Relaxed crystal structures

Ba7Sr8LuO2(O2)15 (P1), relaxed in r2SCAN0:
{"group": "P1", "cell": {"a": 9.745, "b": 9.861, "c": 10.064, "alpha": 81.99, "beta": 114.42, "gamma": 64.54}, "sites": [["Lu", "1a", -0.0061, 0.0168, 1.023], ["Ba", "1a", 0.4827, -0.0066, 0.4764], ["Ba", "1a", 0.7558, 0.4976, 0.7511], ["Ba", "1a", 0.2334, 0.5267, 0.2476], ["Ba", "1a", 0.244, 0.0068, 0.7574], ["Ba", "1a", 0.7671, -0.0187, 0.2506], ["Ba", "1a", 0, 0.5049, 0.5131], ["Ba", "1a", 0.5182, 0.4753, -0.0039], ["Sr", "1a", 0.2616, 0.2547, 0.015], ["Sr", "1a", 0.7318, 0.2468, 0.4783], ["Sr", "1a", 0.0005, 0.7741, 0.7699], ["Sr", "1a", 0.4896, 0.7404, 0.2243], ["Sr", "1a", 0.4967, 0.2387, 0.724], ["Sr", "1a", 0.0057, 0.2672, 0.2727], ["Sr", "1a", 0.2591, 0.7477, 0.5232], ["Sr", "1a", 0.7478, 0.7595, -0.0115], ["O", "1a", 0.1921, 0.0854, 0.177], ["O", "1a", 0.2872, 0.4084, 0.8039], ["O", "1a", 0.0342, 0.1965, 0.848], ["O", "1a", 0.5025, 0.3035, 0.1955], ["O", "1a", 0.7166, 0.0592, 0.658], ["O", "1a", 0.7461, 0.4479, 0.3071], ["O", "1a", 0.4926, 0.1916, 0.2944], ["O", "1a", 0.9562, 0.2816, 0.6796], ["O", "1a", 1.0117, 0.5475, 0.9435], ["O", "1a", -0.0076, 0.9532, 0.5576], ["O", "1a", 0.7876, 0.7145, 0.5858], ["O", "1a", 0.1918, 0.8585, 0.9641], ["O", "1a", 0.4819, 0.5843, 0.4491], ["O", "1a", 0.5185, 0.9274, 0.0532], ["O", "1a", 0.2734, 0.6842, 0.038], ["O", "1a", 0.7051, 0.7873, 0.4155], ["O", "1a", 0.4871, 0.0691, 0.947], ["O", "1a", 0.513, 0.4398, 0.5508], ["O", "1a", 0.2493, 0.1932, 0.5534], ["O", "1a", 0.7397, 0.266, 0.9221], ["O", "1a", 1.0152, 0.0433, 0.4493], ["O", "1a", -0.0165, 0.4659, 0.0532], ["O", "1a", 0.8146, 0.1905, 0.0911], ["O", "1a", 0.2506, 0.3061, 0.4458], ["O", "1a", 0.2277, 0.5743, 0.7172], ["O", "1a", 0.2411, 0.9253, 0.2693], ["O", "1a", 0.0469, 0.6902, 0.3594], ["O", "1a", 0.5084, 0.8085, 0.7075], ["O", "1a", 0.7547, 0.5504, 0.1952], ["O", "1a", 0.7872, 0.9781, 0.8254], ["O", "1a", 0.4979, 0.6965, 0.8063], ["O", "1a", 0.9593, 0.837, 0.1209]]}

Ba7Sr8Sn(O2)16 (P1), relaxed in r2SCAN0:
{"group": "P1", "cell": {"a": 9.872, "b": 9.924, "c": 10.053, "alpha": 80.11, "beta": 113.28, "gamma": 64.74}, "sites": [["Sn", "1a", 0.0219, 0.044, 0.9865], ["Ba", "1a", 0.4945, -0.0015, 0.5], ["Ba", "1a", 0.7422, 0.5214, 0.7296], ["Ba", "1a", 0.2629, 0.5001, 0.2678], ["Ba", "1a", 0.2738, 0.0044, 0.7583], ["Ba", "1a", 0.7484, -0.0066, 0.25], ["Ba", "1a", 0.0143, 0.4965, 0.5203], ["Ba", "1a", 0.4968, 0.5145, -0.0181], ["Sr", "1a", 0.2601, 0.2801, 0.0169], ["Sr", "1a", 0.75, 0.233, 0.4841], ["Sr", "1a", 0.0049, 0.7758, 0.7855], ["Sr", "1a", 0.4965, 0.7417, 0.2277], ["Sr", "1a", 0.5507, 0.2288, 0.7755], ["Sr", "1a", -0.0275, 0.2673, 0.2399], ["Sr", "1a", 0.2166, 0.772, 0.4731], ["Sr", "1a", 0.7937, 0.7331, 0.0282], ["O", "1a", 0.2405, 0.0353, 0.1589], ["O", "1a", 0.2279, 0.498, 0.799], ["O", "1a", 0.0529, 0.2136, 0.8488], ["O", "1a", 0.5101, 0.307, 0.2007], ["O", "1a", 0.7329, 0.0564, 0.6829], ["O", "1a", 0.755, 0.4449, 0.3141], ["O", "1a", 0.4984, 0.1937, 0.3004], ["O", "1a", 0.9619, 0.2767, 0.6772], ["O", "1a", 1.0101, 0.5556, 0.9534], ["O", "1a", -0.0003, 0.9413, 0.5571], ["O", "1a", 0.807, 0.7222, 0.5923], ["O", "1a", 0.2587, 0.8118, 0.9463], ["O", "1a", 0.471, 0.588, 0.4452], ["O", "1a", 0.5404, 0.9271, 0.0496], ["O", "1a", 0.2741, 0.6856, 0.0586], ["O", "1a", 0.7006, 0.7795, 0.4218], ["O", "1a", 0.4748, 0.0954, 0.9564], ["O", "1a", 0.5383, 0.4223, 0.5477], ["O", "1a", 0.3061, 0.2126, 0.5943], ["O", "1a", 0.8101, 0.2742, 0.9636], ["O", "1a", 1.0009, 0.0546, 0.4449], ["O", "1a", 0.0213, 0.4432, 0.077], ["O", "1a", 0.7441, 0.2151, 0.0496], ["O", "1a", 0.2062, 0.2926, 0.4222], ["O", "1a", 0.3049, 0.5159, 0.7037], ["O", "1a", 0.2155, 0.9913, 0.2906], ["O", "1a", 0.0089, 0.6917, 0.3182], ["O", "1a", 0.4489, 0.7902, 0.663], ["O", "1a", 0.7439, 0.558, 0.1909], ["O", "1a", 0.7296, 0.9435, 0.793], ["O", "1a", 0.5619, 0.7136, 0.8344], ["O", "1a", 1.001, 0.8055, 0.1976]]}

NaBa7Sr8(O2)16 (P1), relaxed in r2SCAN0:
{"group": "P1", "cell": {"a": 9.844, "b": 9.854, "c": 10.039, "alpha": 81.44, "beta": 113.65, "gamma": 63.95}, "sites": [["Na", "1a", -0.0035, 0.0098, 0.9907], ["Ba", "1a", 0.5034, 0.0025, 0.5025], ["Ba", "1a", 0.7438, 0.5136, 0.7443], ["Ba", "1a", 0.2544, 0.4901, 0.2533], ["Ba", "1a", 0.2573, 0, 0.7447], ["Ba", "1a", 0.7422, 0.001, 0.2526], ["Ba", "1a", -0.0152, 0.5016, 0.4859], ["Ba", "1a", 0.5099, 0.4973, 0.0123], ["Sr", "1a", 0.2232, 0.2446, -0.0165], ["Sr", "1a", 0.7708, 0.2483, 0.5223], ["Sr", "1a", 0.0018, 0.7701, 0.782], ["Sr", "1a", 0.4555, 0.7727, 0.2203], ["Sr", "1a", 0.5499, 0.2241, 0.7782], ["Sr", "1a", -0.0077, 0.232, 0.2253], ["Sr", "1a", 0.2278, 0.7597, 0.4662], ["Sr", "1a", 0.772, 0.744, 0.0257], ["O", "1a", 0.2152, 0.0517, 0.1638], ["O", "1a", 0.234, 0.4748, 0.7975], ["O", "1a", -0.0061, 0.1945, 0.7997], ["O", "1a", 0.4495, 0.2824, 0.1679], ["O", "1a", 0.7692, 0.0493, 0.7209], ["O", "1a", 0.7752, 0.4112, 0.2981], ["O", "1a", 0.5493, 0.2094, 0.3401], ["O", "1a", 1.0005, 0.3072, 0.6953], ["O", "1a", 1.007, 0.5476, 0.9452], ["O", "1a", 0.0192, 0.9158, 0.5589], ["O", "1a", 0.8018, 0.7192, 0.5844], ["O", "1a", 0.2519, 0.802, 0.9402], ["O", "1a", 0.515, 0.5425, 0.4425], ["O", "1a", 0.5002, 0.9482, 0.0511], ["O", "1a", 0.2445, 0.7019, 0.055], ["O", "1a", 0.6938, 0.7913, 0.4125], ["O", "1a", 0.4792, 0.0787, 0.9386], ["O", "1a", 0.4883, 0.4579, 0.5529], ["O", "1a", 0.2999, 0.2202, 0.5829], ["O", "1a", 0.7432, 0.3134, 0.9421], ["O", "1a", 0.9912, 0.0559, 0.4504], ["O", "1a", -0.0037, 0.4477, 0.0578], ["O", "1a", 0.7581, 0.1861, 0.0516], ["O", "1a", 0.2017, 0.2853, 0.4106], ["O", "1a", 0.2784, 0.5303, 0.7059], ["O", "1a", 0.2606, 0.9488, 0.3142], ["O", "1a", 0.001, 0.6947, 0.3058], ["O", "1a", 0.4509, 0.7922, 0.6588], ["O", "1a", 0.7168, 0.5733, 0.1978], ["O", "1a", 0.7413, 0.9391, 0.8047], ["O", "1a", 0.5463, 0.7165, 0.8305], ["O", "1a", 0.9993, 0.807, 0.1923]]}

Ba7Sr8Ca(O2)16 (P1), relaxed in r2SCAN0:
{"group": "P1", "cell": {"a": 9.872, "b": 9.829, "c": 10.047, "alpha": 82.09, "beta": 114.61, "gamma": 64.07}, "sites": [["Ca", "1a", 0.028, -0.0122, 1.0249], ["Ba", "1a", 0.4847, -0.0004, 0.4839], ["Ba", "1a", 0.7593, 0.4949, 0.7462], ["Ba", "1a", 0.2489, 0.5034, 0.26], ["Ba", "1a", 0.2516, 0.0117, 0.753], ["Ba", "1a", 0.7543, -0.0091, 0.2492], ["Ba", "1a", 0.0095, 0.5, 0.5087], ["Ba", "1a", 0.4896, 0.5066, -0.0044], ["Sr", "1a", 0.2582, 0.2581, 0.0171], ["Sr", "1a", 0.7466, 0.2389, 0.4864], ["Sr", "1a", 0.0022, 0.7662, 0.7722], ["Sr", "1a", 0.4952, 0.7441, 0.2298], ["Sr", "1a", 0.5425, 0.2327, 0.7719], ["Sr", "1a", -0.0277, 0.2594, 0.2288], ["Sr", "1a", 0.2627, 0.7534, 0.521], ["Sr", "1a", 0.7499, 0.7432, -0.0135], ["O", "1a", 0.2568, 0.0281, 0.1827], ["O", "1a", 0.2258, 0.4812, 0.8048], ["O", "1a", 0.0425, 0.204, 0.8364], ["O", "1a", 0.5037, 0.307, 0.2017], ["O", "1a", 0.7352, 0.0512, 0.6835], ["O", "1a", 0.7502, 0.4445, 0.3024], ["O", "1a", 0.4976, 0.1936, 0.3028], ["O", "1a", 0.9618, 0.2915, 0.667], ["O", "1a", 1.009, 0.5484, 0.9469], ["O", "1a", 0.0006, 0.9435, 0.5608], ["O", "1a", 0.7914, 0.7118, 0.5852], ["O", "1a", 0.2316, 0.8251, 0.9454], ["O", "1a", 0.48, 0.5829, 0.448], ["O", "1a", 0.5284, 0.9246, 0.0482], ["O", "1a", 0.2436, 0.7093, 0.063], ["O", "1a", 0.7101, 0.7903, 0.4151], ["O", "1a", 0.4766, 0.0829, 0.9479], ["O", "1a", 0.5269, 0.4281, 0.551], ["O", "1a", 0.2999, 0.2071, 0.5865], ["O", "1a", 0.7981, 0.2604, 0.9557], ["O", "1a", 1.0108, 0.0454, 0.4497], ["O", "1a", -0.0036, 0.4521, 0.0594], ["O", "1a", 0.7422, 0.2055, 0.0529], ["O", "1a", 0.2041, 0.2923, 0.415], ["O", "1a", 0.2926, 0.5181, 0.7084], ["O", "1a", 0.2047, 0.9699, 0.2838], ["O", "1a", 0.0419, 0.7103, 0.3329], ["O", "1a", 0.5088, 0.8064, 0.7017], ["O", "1a", 0.7433, 0.559, 0.1871], ["O", "1a", 0.8029, 0.9526, 0.8467], ["O", "1a", 0.5036, 0.6932, 0.8041], ["O", "1a", 0.9664, 0.801, 0.1656]]}
